Relaxed point defects in TeSe3Cd4 (I-42m)

Each is one defect in a periodic cell, named by the atoms that it adds and removes. Nearby atoms may have rearranged, and its site needn't be the most stable one. Unless it was free, the lattice is the bulk crystal's, which may come from another functional.

Cd in place of one Te atom (Cd25Se18Te5, charge -1, atomic moments summing to 0.5 μB), relaxed in r2SCAN+rVV10:
48
Lattice="3.1039 -9.3116 -6.1964 3.1039 9.3116 -6.1964 9.3116 -3.1039 6.1964" pbc="T T T"
Cd 6.232 0.009 -11.932
Se 6.208 -3.187 -9.193
Se 6.241 3.178 -9.184
Se 9.446 -0.056 -9.135
Cd 7.718 -1.535 -7.767
Cd 4.744 1.486 -7.795
Cd 4.717 -4.803 -7.713
Te 3.132 3.183 -6.254
Te 3.085 -3.131 -6.161
Se 6.225 -0.012 -6.192
Se 6.213 -6.272 -6.112
Te 9.316 -3.142 -6.114
Cd 11.033 -1.465 -4.653
Cd 4.741 4.862 -4.677
Cd 4.738 -1.505 -4.596
Cd 7.719 1.543 -4.636
Cd 7.676 -4.763 -4.513
Cd 13.852 -4.724 -4.401
Cd 4.798 -7.729 -4.349
Se 9.349 0.019 -3.174
Se 3.144 0.061 -3.165
Se 6.196 3.176 -3.176
Se 9.32 -6.253 -3.03
Se 6.193 -3.098 -3.046
Se 12.315 -3.084 -2.965
Cd 1.021 -1.054 -1.965
Cd 7.858 -1.567 -1.64
Cd 4.599 1.689 -1.644
Cd 10.771 1.671 -1.64
Cd 7.813 4.607 -1.609
Cd 8.084 -8.029 -1.454
Cd 10.72 -4.593 -1.495
Cd 4.416 -4.358 -1.481
Te 6.173 -6.257 -0.212
Se 2.757 -2.75 -0.172
Se 9.67 -9.679 -0.116
Te 6.203 0.032 -0.036
Se 9.326 3.15 0.009
Se 9.243 -3.061 0.059
Cd 7.685 -4.685 1.505
Cd 4.467 -1.594 1.477
Cd 10.845 -1.527 1.546
Cd 10.795 -7.973 1.565
Cd 7.826 1.643 1.586
Se 9.267 -6.269 2.947
Se 6.089 -3.133 2.951
Se 9.317 0.024 3.076
Cd 8.203 -2.127 4.249

Cd in place of one Te atom (Cd25Se18Te5, charge -3, atomic moments summing to 0.5 μB), relaxed in r2SCAN+rVV10:
48
Lattice="3.1039 -9.3116 -6.1964 3.1039 9.3116 -6.1964 9.3116 -3.1039 6.1964" pbc="T T T"
Se 9.341 -0.084 -9.281
Se 6.206 -3.205 -9.153
Cd 7.807 -1.6 -7.762
Cd 4.696 1.569 -7.763
Cd 4.759 -4.932 -7.732
Se 6.288 0.015 -6.26
Se 12.366 -0.027 -6.208
Te 9.287 -3.23 -6.051
Se 5.918 -6.594 -6.039
Cd 7.495 -4.962 -4.667
Cd 4.797 -1.531 -4.73
Cd 4.203 -8.485 -4.601
Cd 7.67 1.516 -4.553
Cd 4.757 4.794 -4.554
Cd 10.9 -1.466 -4.548
Cd 14.348 -4.194 -4.253
Se 3.266 0.057 -3.286
Se 3.138 -6.335 -3.19
Se 9.305 -6.253 -3.154
Se 6.202 -3.151 -3.146
Se 9.309 0.064 -3.039
Se 6.214 3.151 -3.036
Se 12.291 -3.043 -2.934
Cd 10.679 -10.79 -1.785
Cd 4.542 -4.666 -1.699
Cd 1.711 -1.399 -1.674
Cd 7.82 -7.854 -1.637
Cd 10.712 -4.653 -1.568
Cd 7.773 -1.615 -1.632
Cd 4.518 1.684 -1.579
Cd 10.789 1.764 -1.561
Cd 7.912 4.624 -1.548
Cd 12.075 5.987 -0.507
Se 3.062 -3.155 -0.135
Te 12.412 -6.289 -0.037
Te 6.188 -6.225 -0.036
Se 9.237 -3.113 0.012
Te 6.25 0.096 -0.014
Te 12.39 0.074 0.045
Se 9.614 3.455 0.105
Cd 4.508 -1.597 1.423
Cd 7.999 1.841 1.44
Cd 10.789 -7.914 1.611
Cd 7.804 -4.644 1.644
Cd 10.755 -1.614 1.6
Se 6.053 -3.118 2.911
Se 9.367 -6.235 3.049
Se 9.256 0.075 2.994

One interstitial Cd atom (Cd49Se36Te12, charge +2), relaxed in r2SCAN+rVV10:
97
Lattice="-9.3116 -9.3116 -6.1964 9.3116 -9.3116 -6.1964 6.2078 -6.2078 12.3927" pbc="T T T"
Cd 1.628 -16.966 -10.79
Se 0.001 -15.495 -9.319
Cd -1.464 -17.076 -7.793
Cd -4.675 -13.882 -7.817
Cd 1.466 -13.896 -7.804
Cd 1.599 -19.991 -7.705
Te 3.081 -15.553 -6.234
Te -3.094 -15.494 -6.188
Se -6.173 -12.397 -6.222
Se 0.001 -12.41 -6.209
Se 6.193 -12.384 -6.174
Te 3.129 -9.309 -6.178
Cd 7.772 -13.941 -4.669
Cd 4.724 -20.134 -4.604
Cd 1.461 -17.132 -4.589
Cd -1.466 -13.888 -4.592
Cd 4.512 -13.879 -4.586
Cd -4.681 -10.93 -4.607
Cd 1.46 -10.92 -4.621
Cd 7.689 -10.695 -4.574
Cd -1.472 -7.684 -4.637
Cd 4.741 -7.634 -4.627
Se 3.11 -18.621 -3.141
Se 0.005 -15.511 -3.103
Se 6.241 -15.503 -3.101
Se -3.085 -12.408 -3.107
Se 3.054 -12.364 -3.054
Se 9.322 -12.422 -3.091
Se -6.192 -9.305 -3.141
Se -0.017 -9.306 -3.116
Se 6.17 -9.235 -3.05
Se -3.115 -6.228 -3.133
Se 3.125 -6.161 -3.125
Cd 1.798 -7.972 -1.785
Cd -1.627 -4.573 -1.764
Cd 4.611 -23.174 -1.61
Cd 1.634 -20.221 -1.614
Cd -1.6 -16.998 -1.607
Cd -4.538 -14.028 -1.61
Cd 1.587 -14.035 -1.589
Cd -1.604 -10.812 -1.608
Cd 4.596 -10.786 -1.584
Cd -4.58 -7.84 -1.629
Cd 4.508 -17.08 -1.542
Cd 7.854 -14.035 -1.388
Te 0.073 -6.266 -0.087
Se 3.129 -21.696 -0.022
Te 0.026 -18.606 -0.013
Te 6.246 -18.61 -0.018
Se -3.073 -15.508 -0.008
Se 3.12 -15.487 -0.008
Te 0.003 -12.402 0.014
Te 6.193 -12.383 0.047
Se -3.118 -9.332 -0.024
Se 3.118 -9.303 0.03
Se 9.285 -9.303 -0.003
Se 9.372 -15.562 0.058
Cd 4.602 -20.211 1.581
Cd 1.641 -16.995 1.59
Cd 7.823 -17.011 1.635
Cd -1.604 -14.035 1.607
Cd 4.596 -14.041 1.637
Cd 10.819 -14.018 1.641
Cd 1.64 -10.821 1.615
Cd 7.845 -10.788 1.644
Cd -1.578 -7.976 1.585
Cd 4.637 -7.82 1.609
Cd 1.785 -4.616 1.594
Se 9.318 -18.656 3.091
Se 3.127 -18.606 3.076
Se 0.027 -15.512 3.079
Se 6.23 -15.514 3.107
Se 12.471 -15.506 3.09
Se -3.089 -12.407 3.081
Se 3.119 -12.418 3.109
Se 9.333 -12.41 3.109
Se 0.042 -9.328 3.125
Se 6.226 -9.303 3.109
Se 3.145 -6.232 3.13
Cd 10.856 -17.041 4.465
Cd -1.443 -17.127 4.561
Cd 4.734 -17.132 4.577
Cd 1.499 -13.906 4.585
Cd 7.722 -13.905 4.591
Cd -1.475 -10.95 4.585
Cd 4.748 -10.938 4.578
Cd 1.523 -7.713 4.614
Te -3.053 -15.486 6.157
Te 3.12 -15.518 6.18
Se 0.013 -12.419 6.18
Se 6.234 -12.418 6.178
Te 3.142 -9.328 6.2
Te 3.115 -3.132 6.184
Cd 1.489 -10.932 7.762
Cd 7.703 -10.914 7.751
Cd 4.751 -7.68 7.764
Se 6.243 -9.288 9.267

One Cd vacancy (Cd47Se36Te12, charge -2), relaxed in r2SCAN+rVV10:
95
Lattice="-9.3116 -9.3116 -6.1964 9.3116 -9.3116 -6.1964 6.2078 -6.2078 12.3927" pbc="T T T"
Te 0.256 -18.368 -12.118
Se 0.137 -15.638 -9.463
Cd 1.587 -20.022 -7.902
Cd -1.388 -17.044 -7.903
Cd 1.381 -13.988 -7.896
Cd -4.729 -13.871 -7.775
Te 3.091 -21.71 -6.205
Se 0.016 -18.615 -6.239
Te -3.086 -15.534 -6.219
Te 3.116 -15.508 -6.247
Se -6.208 -12.388 -6.19
Se 0.013 -12.431 -6.209
Se 6.243 -12.383 -6.184
Cd 7.819 -10.809 -4.717
Cd 4.745 -20.143 -4.567
Cd 1.512 -17.135 -4.642
Cd -1.488 -13.903 -4.601
Cd 4.734 -13.903 -4.629
Cd 1.483 -10.933 -4.606
Cd -1.526 -7.693 -4.594
Cd 4.759 -7.687 -4.588
Cd -4.784 -10.869 -4.502
Se -6.32 -9.183 -3.263
Se 3.108 -18.618 -3.106
Se 0.014 -15.527 -3.108
Se 6.215 -15.51 -3.094
Se -3.1 -12.42 -3.098
Se 3.113 -12.413 -3.103
Se 9.317 -12.387 -3.104
Se -0.004 -9.313 -3.099
Se 6.242 -9.309 -3.106
Se -3.137 -6.213 -3.098
Se 3.114 -6.203 -3.094
Cd -4.675 -7.933 -1.695
Cd 1.653 -20.253 -1.588
Cd -1.609 -17 -1.6
Cd 4.611 -17.018 -1.589
Cd -4.587 -14.028 -1.588
Cd 1.627 -14.032 -1.607
Cd 7.861 -14.015 -1.623
Cd -1.624 -10.799 -1.59
Cd 4.623 -10.781 -1.635
Cd 1.618 -7.821 -1.605
Cd -1.653 -4.597 -1.626
Se 3.136 -21.725 0.004
Te 6.213 -18.658 -0.001
Te 0.011 -18.622 0.007
Se 3.105 -15.519 0.009
Se 9.322 -15.517 0.013
Te -0.003 -12.427 0.015
Te 6.218 -12.413 0.002
Se -3.124 -9.31 -0.001
Se 3.111 -9.32 -0.006
Te -0.003 -6.202 0.002
Cd 1.602 -16.982 1.645
Cd 7.83 -17.042 1.601
Cd 4.592 -14.025 1.617
Cd 10.83 -14.04 1.627
Cd 1.624 -10.796 1.616
Cd 7.867 -10.771 1.574
Cd -1.626 -7.836 1.603
Cd 4.6 -7.819 1.597
Cd 1.621 -4.558 1.606
Cd 4.652 -20.308 1.701
Cd -1.627 -14.037 1.658
Se 9.31 -18.659 3.094
Se 3.108 -18.623 3.096
Se -0.008 -15.521 3.14
Se 6.221 -15.52 3.1
Se 12.445 -15.509 3.145
Se -3.106 -12.423 3.144
Se 3.101 -12.418 3.119
Se 9.318 -12.406 3.101
Se -0.004 -9.316 3.109
Se 6.219 -9.315 3.095
Se 3.106 -6.208 3.101
Cd 10.927 -17.177 4.566
Cd 4.71 -17.127 4.61
Cd 7.697 -13.891 4.602
Cd 4.716 -10.916 4.604
Cd 1.497 -7.705 4.606
Cd -1.604 -17.01 4.74
Cd 14.027 -14.025 4.74
Cd 1.396 -13.804 4.673
Cd -1.385 -11.012 4.669
Te 3.072 -15.516 6.192
Te 9.33 -15.519 6.194
Se 6.213 -12.402 6.218
Te 3.077 -9.343 6.235
Se 6.209 -6.216 6.212
Se -0.188 -12.599 6.324
Cd 1.359 -11.06 7.712
Cd 7.686 -10.899 7.837
Cd 4.709 -7.707 7.825
Se 6.219 -9.282 9.346

One Se vacancy (Cd48Se35Te12, charge -2), relaxed in r2SCAN+rVV10:
95
Lattice="-9.3116 -9.3116 -6.1964 9.3116 -9.3116 -6.1964 6.2078 -6.2078 12.3927" pbc="T T T"
Cd 1.614 -17.026 -10.773
Se -0.011 -15.546 -9.307
Cd 1.503 -14.033 -7.753
Se -0.003 -12.48 -6.178
Se 6.095 -12.526 -6.194
Te 3.068 -9.361 -6.178
Te -3.084 -9.341 -6.211
Te 2.834 -15.811 -6.039
Cd 4.604 -20.113 -4.644
Cd 0.974 -17.666 -4.557
Cd 4.551 -14.076 -4.635
Cd -1.529 -14.039 -4.621
Cd -4.735 -10.951 -4.593
Cd 1.489 -11.017 -4.555
Cd 7.611 -11.027 -4.591
Cd -1.505 -7.715 -4.558
Cd 4.709 -7.727 -4.597
Se 9.328 -12.442 -3.153
Se 3.115 -18.602 -3.062
Se 0.015 -15.517 -3.056
Se 6.202 -15.481 -3.074
Se -3.12 -12.476 -3.123
Se -6.214 -9.356 -3.119
Se -0.006 -9.36 -3.091
Se 6.195 -9.332 -3.131
Se -3.16 -6.238 -3.073
Se 3.111 -6.234 -3.074
Se 3.149 -12.45 -3.045
Cd 4.584 -16.991 -1.597
Cd 1.62 -14.053 -1.579
Cd 7.808 -13.929 -1.583
Cd -1.663 -10.833 -1.612
Cd 4.7 -10.839 -1.564
Cd 10.245 -10.302 -1.621
Cd 8.331 -8.388 -1.625
Cd 1.64 -7.893 -1.59
Cd -4.71 -7.822 -1.57
Cd -1.65 -4.611 -1.6
Cd 4.757 -4.768 -1.546
Te 12.137 -12.146 -0.15
Te 6.466 -6.514 -0.146
Te -0.005 -18.58 0.002
Te 6.223 -18.605 0.009
Se 9.32 -15.475 0.001
Te -0.009 -12.413 0.028
Se -3.133 -9.316 -0.006
Se 3.145 -9.342 0.016
Te -0.007 -6.246 -0.022
Se 3.189 -3.203 -0.045
Te -0.026 -0.063 0.008
Se 3.19 -15.442 0.056
Te 6.499 -12.146 0.144
Cd 4.773 -13.874 1.534
Cd 4.616 -20.258 1.613
Cd 1.667 -16.989 1.602
Cd 7.875 -17 1.61
Cd -1.657 -14.042 1.61
Cd 10.816 -13.912 1.583
Cd 1.625 -10.793 1.627
Cd 8.372 -10.271 1.596
Cd -1.658 -7.82 1.615
Cd 4.688 -7.824 1.589
Cd 1.625 -4.608 1.58
Se 9.288 -18.676 3.139
Se 3.112 -18.647 3.113
Se -0.012 -15.533 3.092
Se 6.22 -15.513 3.079
Se 12.381 -15.495 3.084
Se -3.166 -12.404 3.064
Se 3.141 -12.419 3.091
Se 9.285 -12.416 3.132
Se -0.009 -9.297 3.105
Se 6.221 -9.331 3.126
Se 3.136 -6.216 3.069
Cd 4.772 -17.17 4.584
Cd 10.922 -17.151 4.586
Cd 1.509 -13.918 4.572
Cd 7.693 -13.904 4.607
Cd 13.9 -13.919 4.605
Cd -1.524 -10.934 4.567
Cd 4.738 -10.911 4.608
Cd 10.933 -10.939 4.58
Cd 1.484 -7.651 4.588
Cd 7.627 -7.629 4.59
Cd 4.545 -4.573 4.645
Se -0.019 -12.439 6.151
Se 6.202 -12.42 6.242
Se 12.413 -12.426 6.213
Te 3.071 -9.312 6.212
Se 6.098 -6.126 6.188
Cd 1.445 -10.957 7.795
Cd 7.723 -10.918 7.823
Cd 4.703 -7.679 7.81
Se 6.187 -9.316 9.307
Cd 7.857 -7.872 10.818
